Relaxed crystal structures

AgAlTeSe (Cc), relaxed in r2SCAN+rVV10:
{"group": "Cc", "cell": {"a": 8.706, "b": 8.711, "c": 7.088, "beta": 126.11}, "sites": [["Ag", "4a", 0, 0.1355, 0], ["Al", "4a", 0.0228, 0.386, 0.4985], ["Te", "4a", 0.1526, 0.1363, 0.7493], ["Se", "4a", 0.1246, 0.3927, 0.2486]]}

AuAlTeS (Cc), relaxed in r2SCAN+rVV10:
{"group": "Cc", "cell": {"a": 9.015, "b": 9.691, "c": 6.259, "beta": 132.71}, "sites": [["Au", "4a", 0, 0.2599, 0], ["Al", "4a", -0.0988, 0.3798, 0.5068], ["Te", "4a", 0.0045, 0.1153, 0.6555], ["S", "4a", 0.0229, 0.4263, 0.2914]]}
